Relaxed surfaces of SrFe4O7 (P-31c)

Miller indices refer to the conventional cell with roughly a = 5.1 Å, c = 13.5 Å. A slab's termination, or an adsorbate's site, needn't be the most stable one. Unless it was free, the lattice is the bulk crystal's, which may come from another functional.

A (10-10) slab (24 Fe, 42 O and 6 Sr atoms), relaxed in r2SCAN with the first 24 atoms held:
72
Lattice="5.1171 0 0 0 13.4586 0 0 0 27.4494" pbc="T T F"
O 4.257 1.142 12.132
O 0.86 5.588 12.132
Fe 2.559 0.146 12.248
Fe 2.559 6.583 12.248
O 4.167 7.871 12.183
Sr 2.559 10.094 12.248
O 0.95 12.317 12.183
Fe 0 1.553 13.725
O 0 3.365 13.725
Fe 0 5.176 13.725
O 1.81 7.871 13.673
Fe 0 8.282 13.725
O 0 10.094 13.725
Fe 0 11.905 13.725
O 3.307 12.317 13.673
O 1.81 1.142 13.776
O 3.307 5.588 13.776
Sr 2.559 3.365 15.202
Fe 2.559 6.875 15.202
Fe 2.559 13.313 15.202
O 4.167 1.142 15.266
O 0.95 5.588 15.266
O 4.257 7.871 15.318
O 0.86 12.317 15.318
O 1.272 8.002 7.746
O 3.846 12.184 7.746
O 1.513 1.008 7.764
O 3.605 5.72 7.764
Fe 0.013 0.057 8.036
Fe 5.105 6.671 8.036
Sr 0 10.093 8.367
Fe 2.461 1.594 9.197
Fe 2.658 5.134 9.197
Fe 2.418 8.244 9.197
Fe 2.7 11.943 9.197
O 4.247 7.9 9.308
O 2.559 10.093 9.261
O 0.871 12.286 9.309
O 4.26 1.098 9.352
O 0.858 5.63 9.352
O 2.56 3.364 9.56
Sr 0.001 3.364 10.712
O 1.596 1.1 10.815
O 3.522 5.629 10.816
Fe 5.109 6.862 10.831
Fe 0.009 13.326 10.831
O 1.657 7.915 10.877
O 3.46 12.272 10.877
Fe 5.108 0.133 16.618
O 1.657 1.187 16.572
O 3.46 5.544 16.572
Fe 0.008 6.597 16.619
O 1.595 7.83 16.634
O 3.521 12.359 16.634
Sr 5.116 10.094 16.738
O 2.557 10.095 17.89
O 4.246 1.172 18.141
O 0.87 5.558 18.141
O 4.259 7.828 18.097
O 0.857 12.361 18.097
O 2.558 3.365 18.189
Fe 2.417 1.516 18.253
Fe 2.699 5.215 18.253
Fe 2.459 8.324 18.252
Fe 2.656 11.865 18.252
Sr 0 3.365 19.082
Fe 0.012 6.787 19.414
Fe 5.104 13.402 19.414
O 1.271 1.274 19.703
O 3.845 5.456 19.703
O 1.512 7.738 19.686
O 3.604 12.451 19.685

A (11-20) slab (32 Fe, 56 O and 8 Sr atoms), relaxed in r2SCAN with the first 40 atoms held:
96
Lattice="8.8631 0 0 0 13.4586 0 0 0 24.975" pbc="T T F"
O 4.38 1.142 10.459
O 4.483 7.871 10.459
Fe 5.909 0.146 11.208
Fe 0 1.553 11.208
O 0 3.365 11.208
Sr 2.954 3.365 11.208
Fe 0 5.176 11.208
Fe 5.909 6.583 11.208
Fe 2.954 6.875 11.208
Fe 0 8.282 11.208
O 0 10.094 11.208
Sr 5.909 10.094 11.208
Fe 0 11.905 11.208
Fe 2.954 13.313 11.208
O 4.38 5.588 11.957
O 4.483 12.317 11.957
O 1.593 5.588 12.068
O 7.27 12.317 12.068
O 7.322 5.588 12.158
O 1.541 12.317 12.158
O 2.89 1.142 12.817
O 5.973 7.871 12.817
O 6.025 1.142 12.907
O 2.838 7.871 12.907
O 8.811 1.142 13.018
O 0.052 7.871 13.018
Fe 1.477 0.146 13.767
Fe 4.432 1.553 13.767
O 4.432 3.365 13.767
Sr 7.386 3.365 13.767
Fe 4.432 5.176 13.767
Fe 1.477 6.583 13.767
Fe 7.386 6.875 13.767
Fe 4.432 8.282 13.767
Sr 1.477 10.094 13.767
O 4.432 10.094 13.767
Fe 4.432 11.905 13.767
Fe 7.386 13.313 13.767
O 8.811 5.588 14.516
O 0.052 12.317 14.516
O 3.29 0.229 7.934
O 6.149 1.16 7.896
O 5.573 6.958 7.934
O 2.714 7.89 7.896
O 0.05 1.115 8.015
O 8.813 7.844 8.016
O 4.527 3.42 8.542
O 4.336 10.15 8.542
Fe 4.494 1.552 8.56
Fe 4.369 8.281 8.56
Fe 7.419 0.064 8.684
Fe 1.502 0.172 8.715
Fe 4.59 5.255 8.739
Fe 1.444 6.794 8.684
Fe 7.36 6.901 8.715
Fe 4.273 11.985 8.739
Sr 7.385 3.224 8.823
Sr 1.478 9.953 8.823
O 8.82 5.565 9.329
O 0.043 12.295 9.329
O 2.928 5.631 9.512
O 5.935 12.361 9.512
O 6.163 5.322 9.743
O 2.7 12.051 9.743
O 7.317 1.162 10.32
O 1.546 7.892 10.32
O 1.62 1.16 10.367
O 7.243 7.889 10.367
O 6.051 5.57 14.608
O 2.812 12.299 14.608
O 2.886 5.567 14.655
O 5.977 12.296 14.655
O 1.731 1.407 15.232
O 7.132 8.137 15.232
O 7.36 1.098 15.463
O 1.503 7.827 15.463
O 4.389 1.164 15.646
O 4.474 7.893 15.646
Fe 0.159 1.474 16.236
Sr 2.953 3.505 16.152
Fe 8.704 8.203 16.236
Sr 5.91 10.235 16.152
Fe 5.934 6.558 16.26
Fe 2.988 6.665 16.291
Fe 2.929 13.287 16.26
Fe 5.875 13.394 16.291
O 0.095 3.309 16.433
Fe 0.062 5.177 16.415
O 8.768 10.038 16.433
Fe 8.801 11.906 16.415
O 4.482 5.614 16.959
O 7.722 6.5 17.041
O 4.381 12.343 16.96
O 1.142 13.23 17.041
O 1.717 5.569 17.079
O 7.146 12.298 17.079

A (0001) slab (8 Fe, 14 O and 2 Sr atoms), relaxed in r2SCAN with the first 9 atoms held:
24
Lattice="5.1171 0 0 -2.5585 4.4315 0 0 0 27.0471" pbc="T T F"
Fe 0 0 10.806
O 0 0 12.618
Sr 2.559 1.477 12.618
Fe 0 0 14.429
O 3.307 0.052 14.841
O 0.95 1.541 14.841
O 3.419 2.838 14.841
Fe 0 2.954 15.836
Fe 2.559 1.477 16.128
Fe 0 0 7.741
O 0.856 1.523 8.162
O -1.668 2.929 8.162
O 0.812 4.411 8.162
Fe 2.559 1.477 9.154
Fe 0 2.954 9.339
O 1.818 0.04 10.402
O 4.174 1.555 10.402
O 1.684 2.837 10.402
O -0.857 1.589 17.141
O 1.61 2.895 17.141
O -0.754 4.379 17.141
Fe 0 0 17.685
Sr 0 2.954 19.052
O 0 0 19.484

A (10-11) slab (24 Fe, 42 O and 6 Sr atoms), relaxed in r2SCAN with the first 26 atoms held:
72
Lattice="5.1171 0 0 2.5585 14.1694 0 0 0 27.5591" pbc="T T F"
O 1.698 5.592 11.441
O 0.86 3.034 11.909
O 4.368 12.466 12.081
Fe 2.559 12.873 12.161
Fe 2.559 3.943 12.331
O 5.117 0.424 12.727
O 4.167 5.186 12.672
O 3.419 9.815 12.831
Fe 5.117 10.797 13.032
Fe 5.117 2.145 13.294
Sr 2.559 7.278 13.429
O 3.307 2.519 13.472
O 6.726 12 13.496
O 1.81 4.72 14.087
O 6.067 9.409 14.063
Sr 5.117 14.131 14.13
Fe 5.117 5.095 14.265
Fe 2.559 10.612 14.527
O 4.257 11.594 14.728
O 5.117 6.816 14.832
O 0.95 2.053 14.887
Fe 2.559 3.296 15.228
Fe 5.117 8.536 15.398
O 3.307 8.943 15.478
O 4.257 4.206 15.65
O 3.419 1.648 16.118
O 3.667 4.459 7.774
O 7.014 13.729 7.863
Fe 5.305 14.156 8.08
Fe 5.128 5.342 8.367
O 1.298 6.692 8.452
O 2.552 1.665 8.687
O 6.108 11.061 8.728
Fe 2.429 12.228 8.919
Fe 2.708 3.486 8.961
O 4.168 13.232 9.157
O 0.914 3.934 9.269
Sr 5.26 8.803 9.36
O 3.528 10.766 9.847
Sr 5.273 1.402 9.905
O 4.244 6.113 9.923
Fe 2.411 6.481 9.946
Fe 5.106 11.895 10.262
O 6.795 13.009 10.534
O 2.437 8.188 10.608
O 3.552 3.444 10.655
Fe 5.108 4.677 11.07
Fe 2.572 9.905 11.188
O 5.881 10.318 11.322
O 6.912 11.091 16.237
Fe 5.104 11.504 16.371
Fe 5.126 2.562 16.489
O 1.565 3.796 16.904
O 5.998 8.4 17.025
O 5.239 13.221 16.951
Fe 2.57 9.514 17.297
Fe 2.707 0.759 17.613
O 0.873 1.126 17.636
Sr 4.961 5.838 17.654
O 4.147 10.643 17.712
Sr 2.415 12.606 18.199
O 4.203 3.305 18.29
O 3.507 8.177 18.402
Fe 2.409 3.754 18.598
Fe 5.247 9.18 18.64
O 6.685 10.348 18.831
O 2.565 5.575 18.872
O 3.819 0.547 19.107
Fe 5.106 1.898 19.192
Fe 2.371 7.253 19.479
O 5.779 7.68 19.696
O 1.45 2.781 19.785

A (2-1-12) slab (40 Fe, 70 O and 10 Sr atoms, net moment 4 μB), relaxed in r2SCAN with the first 44 atoms held:
120
Lattice="8.8631 0 0 0 14.3985 0 0 0 27.3576" pbc="T T F"
O 8.811 4.047 11.581
O 4.483 11.247 11.581
O 6.025 4.008 11.686
O 7.27 11.207 11.686
O 2.89 3.976 11.769
Fe 4.432 6.832 11.839
O 1.541 11.175 11.769
Fe 0 14.032 11.839
O 0 1.326 12.483
Sr 2.954 1.326 12.483
Sr 1.477 8.526 12.483
O 4.432 8.526 12.483
Fe 0 3.02 13.127
Fe 4.432 10.219 13.127
O 1.541 5.876 13.197
O 2.89 13.075 13.197
O 7.27 5.844 13.281
O 6.025 13.043 13.281
O 4.483 5.805 13.385
O 8.811 13.004 13.385
Fe 5.909 4.335 13.627
Fe 7.386 11.534 13.627
Fe 2.954 4.608 13.731
Fe 1.477 11.807 13.731
O 4.38 3.138 13.973
O 0.052 10.337 13.973
O 1.593 3.099 14.077
O 2.838 10.298 14.077
O 7.322 3.067 14.161
Fe 0 5.923 14.231
O 5.973 10.266 14.161
Fe 4.432 13.122 14.231
O 4.432 0.417 14.875
Sr 7.386 0.417 14.875
O 0 7.616 14.875
Sr 5.909 7.616 14.875
Fe 4.432 2.11 15.518
Fe 0 9.31 15.518
O 5.973 4.967 15.588
O 7.322 12.166 15.588
O 2.838 4.935 15.672
O 1.593 12.134 15.672
O 0.052 4.895 15.776
O 4.38 12.095 15.776
O 0.07 3.464 7.691
O 3.176 14.391 8.23
Sr 2.049 2.277 8.278
O 1.188 6.856 8.29
Fe 0.228 5.082 8.389
Fe 4.275 12.711 8.464
O 6.201 0.61 8.613
O 7.069 7.683 8.606
O 0.222 0.539 8.719
O 4.486 7.494 8.672
Fe 2.942 6.403 9.039
Fe 5.906 6.392 9.01
Fe 7.418 13.61 9.005
O 5.945 12.207 9.113
Fe 1.477 13.566 9.077
O 4.554 5.087 9.227
O 0 12.287 9.229
O 7.323 5.138 9.259
O 1.795 4.663 9.411
Fe 8.767 7.712 9.401
O 2.831 12.059 9.376
Fe 4.587 0.533 9.486
Sr 7.536 2.464 9.525
O 3.978 2.216 10
Sr 5.923 9.531 10.082
O 8.799 9.332 10.198
Fe 4.418 3.869 10.681
Fe 0.022 11.085 10.66
O 0.057 6.66 10.95
O 2.815 6.796 10.894
O 6.017 6.84 10.925
O 1.649 13.985 10.949
O 7.312 13.952 10.88
O 4.434 13.958 11.08
Fe 1.481 5.214 11.261
Fe 2.958 12.428 11.258
Fe 7.403 5.489 11.365
Fe 5.888 12.703 11.373
Fe 1.46 3.454 15.993
Fe 2.975 10.638 15.985
Fe 7.382 3.729 16.097
Fe 5.905 10.914 16.099
O 4.429 9.383 16.278
O 2.846 2.103 16.433
O 8.806 2.283 16.408
O 7.214 9.356 16.409
O 6.048 2.146 16.464
O 1.551 9.39 16.478
Fe 4.445 5.074 16.676
Fe 8.841 12.256 16.698
O 0.064 14.009 17.16
Sr 2.94 13.811 17.276
O 4.885 6.727 17.358
Sr 1.327 6.478 17.832
O 7.068 4.28 17.947
Fe 4.276 8.41 17.872
Fe 0.096 1.231 17.957
O 6.032 11.282 17.981
O 1.541 3.805 18.098
O 4.309 3.856 18.131
O 0 11.054 18.129
O 2.918 11.135 18.245
Fe 5.921 2.54 18.319
Fe 2.957 2.551 18.348
Fe 7.386 9.776 18.28
Fe 1.445 9.731 18.353
O 8.641 8.403 18.639
O 4.377 1.448 18.685
O 2.662 8.333 18.745
O 1.795 1.26 18.752
Fe 4.588 10.631 18.894
Fe 8.635 3.861 18.969
O 7.675 2.087 19.068
Sr 6.814 6.666 19.08
O 5.687 8.95 19.127
O 8.793 5.479 19.667

A (10-12) slab (24 Fe, 42 O and 6 Sr atoms, net moment 4 μB), relaxed in r2SCAN with the first 24 atoms held:
72
Lattice="5.1171 0 0 0 16.1148 0 0 0 25.3338" pbc="T T F"
O 1.81 1.727 11.401
Sr 2.559 4.368 11.433
O 3.419 6.973 11.519
O 4.368 9.728 11.487
O 0.95 15.059 11.476
Fe 0 2.043 11.671
Fe 2.559 10.1 11.671
Fe 0 7.868 11.97
Fe 2.559 0.055 12.13
O 0.95 6.26 12.602
O 3.419 14.346 12.559
O 0 3.555 12.667
O 1.609 8.908 12.732
O 2.559 11.613 12.667
O 4.257 0.823 12.775
Fe 0 15.113 13.203
Fe 2.559 7.3 13.364
Fe 0 5.068 13.663
Fe 2.559 13.126 13.663
O 3.307 5.44 13.846
O 4.257 8.195 13.815
O 1.609 0.109 13.858
Sr 0 10.8 13.901
O 0.749 13.441 13.933
O 4.579 4.46 7.71
O 1.859 12.051 7.791
O 3.25 2.362 7.881
O 0.982 9.227 7.899
Sr 0.055 6.823 7.99
Fe 0.151 12.418 8.099
Fe 2.895 4.167 8.213
Fe 2.409 10.309 8.394
Fe 5.061 2.751 8.609
O 2.556 5.925 8.684
O 0.742 0.901 8.919
O 3.515 8.643 8.928
O 4.152 11.21 8.866
O 5.075 13.896 9.111
O 1.552 3.527 9.293
Fe 2.492 1.533 9.503
Fe 5.098 9.624 9.589
Fe 2.579 7.357 9.894
Fe 0.02 15.578 9.87
O 1.655 10.643 10.146
O 3.322 15.961 10.138
O 0.786 7.78 10.188
Sr 2.631 13.284 10.232
O 4.099 2.648 10.278
Sr 5.044 1.884 15.102
O 1.773 7.388 15.146
O 3.577 12.52 15.056
O 0.903 4.525 15.188
O 4.354 15.322 15.196
Fe 5.096 7.811 15.44
Fe 2.538 15.705 15.464
Fe 2.577 5.544 15.745
Fe 0.067 13.635 15.831
O 1.006 11.641 16.04
O 2.601 1.272 16.222
O 4.16 6.525 16.406
O 1.817 14.267 16.415
O 3.523 3.958 16.467
O 0.002 9.243 16.65
Fe 2.615 12.418 16.725
Fe 0.15 4.86 16.94
Fe 4.781 11.002 17.121
Fe 2.407 2.75 17.235
Sr 2.503 8.346 17.344
O 1.577 5.941 17.435
O 0.699 3.118 17.543
O 4.425 12.806 17.453
O 3.096 10.708 17.624
